Relaxed structures from a DFT study of Al(C2H5)3 adsorbed on Al/Ni-terminated NiAl(110) precovered with 12.8 Al per nm²

They can include metastable forms and reference structures, such as a clean host or a free molecule. Learned potentials proposed many of the starting structures, and made any amorphous part.

A slab (Al45C6H15Ni32), relaxed in rev-vdW-DF2 with the first 32 atoms held:
98
Lattice="9.9787 0 0 -3.3262 9.408 0 0 0 27.5" pbc="T T F"
Ni 0 0 6
Al 2.495 0 6
Ni 4.989 0 6
Al 7.484 0 6
Al -0.832 2.352 6
Ni 1.663 2.352 6
Al 4.158 2.352 6
Ni 6.652 2.352 6
Ni -1.663 4.704 6
Al 0.832 4.704 6
Ni 3.326 4.704 6
Al 5.821 4.704 6
Al -2.495 7.056 6
Ni 0 7.056 6
Al 2.495 7.056 6
Ni 4.989 7.056 6
Al 0.832 1.176 8.037
Ni 3.326 1.176 8.037
Al 5.821 1.176 8.037
Ni 8.316 1.176 8.037
Ni 0 3.528 8.037
Al 2.495 3.528 8.037
Ni 4.989 3.528 8.037
Al 7.484 3.528 8.037
Al -0.832 5.88 8.037
Ni 1.663 5.88 8.037
Al 4.158 5.88 8.037
Ni 6.653 5.88 8.037
Ni -1.663 8.232 8.037
Al 0.832 8.232 8.037
Ni 3.326 8.232 8.037
Al 5.821 8.232 8.037
Al 2.484 -0.001 10.032
Al 0.843 4.707 10.046
Al 2.492 7.042 10.04
Al -2.498 7.068 10.033
Ni -0.001 7.056 10.019
Ni 4.998 0.004 10.055
Al 7.492 0.014 10.077
Ni 9.977 0 10.095
Al 9.14 2.343 10.079
Ni 1.662 2.352 10.088
Al 4.163 2.364 10.079
Ni 6.65 2.351 10.094
Ni 3.324 4.706 10.098
Al 5.81 4.695 10.076
Ni 8.311 4.7 10.051
Ni 4.981 7.062 10.09
Al -0.805 5.912 12.04
Ni 6.696 5.923 12.043
Al 0.811 8.201 12.037
Ni -1.699 8.264 12.041
Ni 3.288 1.124 12.051
Al 5.785 1.149 12.127
Al 2.498 3.5 12.15
Ni 5.01 3.517 12.148
Ni 0.017 3.573 12.063
Al 7.504 3.568 12.119
Ni 1.71 5.846 12.081
Ni 3.283 8.198 12.054
Al 0.818 1.199 12.152
Ni 8.286 1.204 12.151
Al 4.187 5.889 12.154
Al 5.8 8.231 12.156
Al 0.644 4.817 14.129
Al -2.314 6.959 14.104
Al 2.294 7.187 14.119
Al -0.645 9.239 14.12
Al 4.068 9.259 14.099
Al 3.997 2.162 14.157
Al -0.701 2.512 14.177
Al 5.932 4.929 14.156
Al 6.624 2.39 14.552
Al 3.337 4.682 14.604
Al 0.001 0.009 14.656
Al 0.008 7.017 15.599
Al 3.232 8.313 16.481
H 5.109 6.559 16.685
H 4.588 0.52 16.924
H 6.641 2.014 17.27
H 7.787 5.785 17.422
C 4.52 7.126 17.427
C 5.446 0.181 17.531
H -0.821 4.668 17.502
C -0.241 6.785 17.565
H 6.067 8.633 17.841
C -1.202 5.63 17.883
H 3.941 6.37 17.992
H 0.741 6.608 18.038
H -0.619 7.735 17.98
C 6.21 1.397 18.081
C 5.458 7.886 18.38
H 1.689 9.014 18.371
H 7.05 1.104 18.729
H 5.556 2.063 18.668
H 6.162 7.209 18.892
H -1.36 5.515 18.968
H 4.902 8.427 19.162

A slab (Al45C6H15Ni32), relaxed in rev-vdW-DF2 with the first 32 atoms held:
98
Lattice="9.9787 0 0 -3.3262 9.408 0 0 0 27.5" pbc="T T F"
Ni 0 0 6
Al 2.495 0 6
Ni 4.989 0 6
Al 7.484 0 6
Al -0.832 2.352 6
Ni 1.663 2.352 6
Al 4.158 2.352 6
Ni 6.652 2.352 6
Ni -1.663 4.704 6
Al 0.832 4.704 6
Ni 3.326 4.704 6
Al 5.821 4.704 6
Al -2.495 7.056 6
Ni 0 7.056 6
Al 2.495 7.056 6
Ni 4.989 7.056 6
Al 0.832 1.176 8.037
Ni 3.326 1.176 8.037
Al 5.821 1.176 8.037
Ni 8.316 1.176 8.037
Ni 0 3.528 8.037
Al 2.495 3.528 8.037
Ni 4.989 3.528 8.037
Al 7.484 3.528 8.037
Al -0.832 5.88 8.037
Ni 1.663 5.88 8.037
Al 4.158 5.88 8.037
Ni 6.653 5.88 8.037
Ni -1.663 8.232 8.037
Al 0.832 8.232 8.037
Ni 3.326 8.232 8.037
Al 5.821 8.232 8.037
Al 4.169 2.352 10.027
Al 0.835 4.715 10.039
Ni 3.329 4.706 10.015
Al 5.828 4.695 10.03
Al 2.487 7.056 10.043
Ni 4.993 -0.001 10.09
Al 7.493 0.01 10.086
Ni 1.655 2.343 10.053
Al 9.139 2.336 10.081
Ni 6.655 2.351 10.091
Ni -1.653 4.697 10.088
Al -2.483 7.065 10.082
Ni 0.004 7.051 10.098
Ni 4.995 7.063 10.054
Ni -3.325 9.407 10.096
Al -0.838 9.392 10.083
Ni 3.37 1.23 12.043
Ni 5.031 3.497 12.026
Al 2.522 3.556 12.028
Al 4.13 5.846 12.04
Al 0.871 1.208 12.128
Ni 0.045 3.561 12.055
Ni 6.604 5.83 12.052
Ni 1.622 5.916 12.068
Ni 3.306 8.181 12.074
Al 5.8 8.188 12.121
Al 0.826 8.262 12.147
Al 5.841 1.153 12.155
Ni 8.354 1.15 12.174
Al 7.511 3.525 12.155
Al -0.864 5.87 12.152
Ni -1.688 8.239 12.172
Al -0.729 2.538 14.134
Al 3.996 2.509 14.105
Al 1.047 4.585 14.09
Al 5.631 4.783 14.104
Al 2.668 6.936 14.145
Al 2.66 0.209 14.156
Al 7.363 6.808 14.174
Al 4.026 9.236 14.189
Al -3.294 9.367 14.523
Al -0.031 7.098 14.589
Al 6.671 2.331 14.655
Al 3.31 4.722 15.591
Al 0.354 3.493 16.505
H 7.424 4.776 16.977
H 1.985 1.559 17.078
H -0.318 5.927 17.17
H 0.315 1.064 17.266
C 1.017 1.889 17.495
H 5.387 3.524 17.614
C 3.549 4.712 17.576
C -0.467 4.929 17.619
H 4.038 5.674 17.813
H 3.923 2.568 17.879
C 8.019 4.702 17.902
C 4.395 3.54 18.09
H 2.572 4.746 18.09
H 7.828 3.705 18.332
H 0.099 4.939 18.569
H 7.611 5.443 18.611
C 1.103 2.083 19.016
H 4.559 3.597 19.18
H 1.807 2.883 19.292
H 0.126 2.351 19.446
H 1.442 1.166 19.524

A slab (Al45C6H15Ni32), relaxed in rev-vdW-DF2 with the first 32 atoms held:
98
Lattice="9.9787 0 0 -3.3262 9.408 0 0 0 27.5" pbc="T T F"
Ni 0 0 6
Al 2.495 0 6
Ni 4.989 0 6
Al 7.484 0 6
Al -0.832 2.352 6
Ni 1.663 2.352 6
Al 4.158 2.352 6
Ni 6.652 2.352 6
Ni -1.663 4.704 6
Al 0.832 4.704 6
Ni 3.326 4.704 6
Al 5.821 4.704 6
Al -2.495 7.056 6
Ni 0 7.056 6
Al 2.495 7.056 6
Ni 4.989 7.056 6
Al 0.832 1.176 8.037
Ni 3.326 1.176 8.037
Al 5.821 1.176 8.037
Ni 8.316 1.176 8.037
Ni 0 3.528 8.037
Al 2.495 3.528 8.037
Ni 4.989 3.528 8.037
Al 7.484 3.528 8.037
Al -0.832 5.88 8.037
Ni 1.663 5.88 8.037
Al 4.158 5.88 8.037
Ni 6.653 5.88 8.037
Ni -1.663 8.232 8.037
Al 0.832 8.232 8.037
Ni 3.326 8.232 8.037
Al 5.821 8.232 8.037
Al 4.169 2.349 10.03
Al 0.83 4.712 10.041
Ni 3.326 4.701 10.015
Al 5.826 4.692 10.026
Al 2.487 7.05 10.039
Al 7.498 0.013 10.082
Ni 1.659 2.344 10.053
Ni 6.655 2.348 10.092
Al 9.14 2.339 10.087
Ni -1.66 4.701 10.089
Al -2.48 7.068 10.082
Ni 0.007 7.055 10.098
Ni 4.996 7.066 10.053
Ni -3.324 9.407 10.096
Al -0.835 9.395 10.081
Ni 1.675 9.401 10.09
Ni 5.034 3.497 12.025
Al 2.519 3.565 12.04
Al 4.143 5.844 12.028
Ni 6.618 5.82 12.042
Al 0.866 1.212 12.119
Ni 3.359 1.238 12.053
Ni 0.044 3.567 12.07
Al -0.859 5.877 12.148
Ni 1.619 5.906 12.065
Ni 3.311 8.18 12.06
Al 5.805 8.184 12.127
Ni 8.353 1.145 12.179
Al 5.835 1.15 12.159
Al 7.515 3.517 12.153
Ni -1.674 8.255 12.168
Al 0.831 8.266 12.153
Al 4.027 2.504 14.103
Al 0.999 4.586 14.142
Al 5.624 4.802 14.105
Al 7.346 6.833 14.149
Al 2.672 6.889 14.087
Al 4.016 9.242 14.149
Al 2.683 0.2 14.175
Al -0.708 2.538 14.184
Al -3.281 9.394 14.517
Al -0.051 7.076 14.601
Al 6.686 2.343 14.654
Al 3.3 4.705 15.592
Al 3.522 7.834 16.499
H 4.558 0.678 16.86
H 6.039 7.223 16.879
H 9.255 0.346 17.295
H 1.051 7.588 17.279
C 5.24 7.67 17.493
H 5.068 3.066 17.586
C 3.377 4.455 17.576
C 1.922 8.161 17.646
C 4.866 0.229 17.819
H 2.612 3.688 17.797
H 5.534 4.749 17.872
C 4.753 4 18.077
H 3.046 5.365 18.106
C 5.702 9.013 18.082
H 5.71 0.828 18.199
H 5.044 6.959 18.316
H 4.028 0.366 18.524
H 2.174 7.722 18.631
H 8.259 0.058 18.729
H 6.615 8.903 18.692
H 4.753 3.811 19.164

A slab (Al45C6H15Ni32), relaxed in rev-vdW-DF2 with the first 32 atoms held:
98
Lattice="9.9787 0 0 -3.3262 9.408 0 0 0 27.5" pbc="T T F"
Ni 0 0 6
Al 2.495 0 6
Ni 4.989 0 6
Al 7.484 0 6
Al -0.832 2.352 6
Ni 1.663 2.352 6
Al 4.158 2.352 6
Ni 6.652 2.352 6
Ni -1.663 4.704 6
Al 0.832 4.704 6
Ni 3.326 4.704 6
Al 5.821 4.704 6
Al -2.495 7.056 6
Ni 0 7.056 6
Al 2.495 7.056 6
Ni 4.989 7.056 6
Al 0.832 1.176 8.037
Ni 3.326 1.176 8.037
Al 5.821 1.176 8.037
Ni 8.316 1.176 8.037
Ni 0 3.528 8.037
Al 2.495 3.528 8.037
Ni 4.989 3.528 8.037
Al 7.484 3.528 8.037
Al -0.832 5.88 8.037
Ni 1.663 5.88 8.037
Al 4.158 5.88 8.037
Ni 6.653 5.88 8.037
Ni -1.663 8.232 8.037
Al 0.832 8.232 8.037
Ni 3.326 8.232 8.037
Al 5.821 8.232 8.037
Al 7.497 0.003 10.029
Al -0.823 2.346 10.031
Al 4.162 2.356 10.04
Ni 6.652 2.352 10.034
Al 5.813 4.699 10.04
Ni 0.003 0 10.084
Ni 1.675 2.348 10.092
Ni -1.658 4.709 10.055
Al 0.843 4.714 10.083
Ni 3.328 4.696 10.091
Al 2.487 7.037 10.082
Al -2.485 7.065 10.076
Ni 0.005 7.053 10.085
Ni 4.99 7.052 10.083
Al -0.835 9.394 10.08
Ni 1.664 9.4 10.061
Ni 8.361 1.156 12.023
Ni 3.366 8.289 12.037
Al 0.863 1.164 12.142
Ni 3.371 1.205 12.069
Al 5.848 1.204 12.073
Ni -0.038 3.48 12.061
Al 2.467 3.526 12.147
Ni 4.957 3.548 12.059
Al 7.466 3.5 12.063
Al -0.844 5.846 12.119
Ni 6.633 5.828 12.056
Al 4.151 5.906 12.137
Ni -1.649 8.206 12.144
Al 5.837 8.21 12.144
Al 0.858 8.253 12.12
Ni 1.648 5.884 12.187
Al 7.392 0.104 14.105
Al 2.621 0.154 14.144
Al 4.264 2.273 14.11
Al 9.038 2.399 14.11
Al 5.923 4.651 14.12
Al 2.654 7.278 14.144
Al 0.696 4.483 14.178
Al 7.374 6.875 14.156
Al 3.268 4.776 14.62
Al 0.036 7.023 14.562
Al -3.268 9.362 14.666
Al 6.658 2.39 15.358
Al 4.459 1.633 16.777
H 1.441 2.547 16.766
H 1.865 8.552 16.907
H 7.648 4.377 17.273
H 0.158 8.755 17.267
C 6.654 2.426 17.438
H 3.464 3.973 17.391
H 7.592 1.839 17.513
C 1.158 9.178 17.478
C 1.862 2.549 17.786
C 3.347 2.945 17.78
H 5.959 4.477 17.79
C 6.879 3.881 17.885
H 1.712 1.537 18.197
H 6.028 1.921 18.2
H 1.246 3.24 18.387
H 3.732 2.978 18.818
H 7.207 3.932 18.936
C 1.45 9.077 18.984
H 2.48 9.386 19.226
H 1.337 8.044 19.355
H 4.099 0.301 19.581

A slab (Al45C6H15Ni32), relaxed in rev-vdW-DF2 with the first 32 atoms held:
98
Lattice="9.9787 0 0 -3.3262 9.408 0 0 0 27.5" pbc="T T F"
Ni 0 0 6
Al 2.495 0 6
Ni 4.989 0 6
Al 7.484 0 6
Al -0.832 2.352 6
Ni 1.663 2.352 6
Al 4.158 2.352 6
Ni 6.652 2.352 6
Ni -1.663 4.704 6
Al 0.832 4.704 6
Ni 3.326 4.704 6
Al 5.821 4.704 6
Al -2.495 7.056 6
Ni 0 7.056 6
Al 2.495 7.056 6
Ni 4.989 7.056 6
Al 0.832 1.176 8.037
Ni 3.326 1.176 8.037
Al 5.821 1.176 8.037
Ni 8.316 1.176 8.037
Ni 0 3.528 8.037
Al 2.495 3.528 8.037
Ni 4.989 3.528 8.037
Al 7.484 3.528 8.037
Al -0.832 5.88 8.037
Ni 1.663 5.88 8.037
Al 4.158 5.88 8.037
Ni 6.653 5.88 8.037
Ni -1.663 8.232 8.037
Al 0.832 8.232 8.037
Ni 3.326 8.232 8.037
Al 5.821 8.232 8.037
Al 7.482 0.012 10.047
Ni 9.978 -0.001 10.019
Al 9.133 2.345 10.04
Al -2.483 7.057 10.031
Al -0.829 9.4 10.03
Ni 4.989 0 10.088
Ni 1.663 2.363 10.055
Al 4.166 2.362 10.081
Ni 6.654 2.351 10.099
Ni -1.655 4.699 10.088
Al 0.841 4.717 10.077
Ni 3.325 4.703 10.095
Al 5.814 4.691 10.077
Al 2.488 7.047 10.079
Ni 0 7.055 10.094
Ni 4.987 7.051 10.053
Al 0.807 1.147 12.036
Ni 6.678 5.938 12.041
Ni -1.623 8.212 12.033
Al 5.841 8.27 12.042
Ni 3.288 1.121 12.052
Al 5.79 1.17 12.149
Ni 8.264 1.211 12.083
Ni -0.018 3.477 12.053
Al 2.481 3.485 12.127
Al 4.189 5.912 12.121
Ni 3.362 8.264 12.065
Ni 4.971 3.545 12.155
Al 7.483 3.562 12.151
Al -0.825 5.862 12.155
Ni 1.699 5.863 12.152
Al 0.856 8.227 12.153
Al 2.268 0.118 14.117
Al -0.639 2.202 14.122
Al 0.722 4.569 14.095
Al 7.341 7.193 14.098
Al 4.324 9.273 14.135
Al 4.027 2.132 14.162
Al 6.002 4.89 14.159
Al 2.602 7.231 14.178
Al 3.378 4.687 14.55
Al 6.624 2.361 14.592
Al 0.012 7.057 14.664
Al 6.607 9.388 15.601
Al 0.052 3.511 16.476
H 7.801 4.79 16.735
H 2.33 2.356 16.957
C 8.445 4.232 17.437
H 2.79 4.84 17.366
H 7.189 2.428 17.505
C 1.636 2.973 17.554
H -1.746 7.589 17.621
C 6.631 9.084 17.572
H 5.817 8.363 17.769
H -1.186 9.246 17.921
H 9.673 0.605 18.095
C -2.014 8.544 18.105
C 7.62 3.179 18.192
C 2.377 4.181 18.151
H -1.145 4.983 18.152
H 1.273 2.324 18.372
H 6.776 3.629 18.742
H 3.224 3.874 18.787
H 1.714 4.807 18.77
H 8.228 2.624 18.925
H -2.052 8.356 19.191
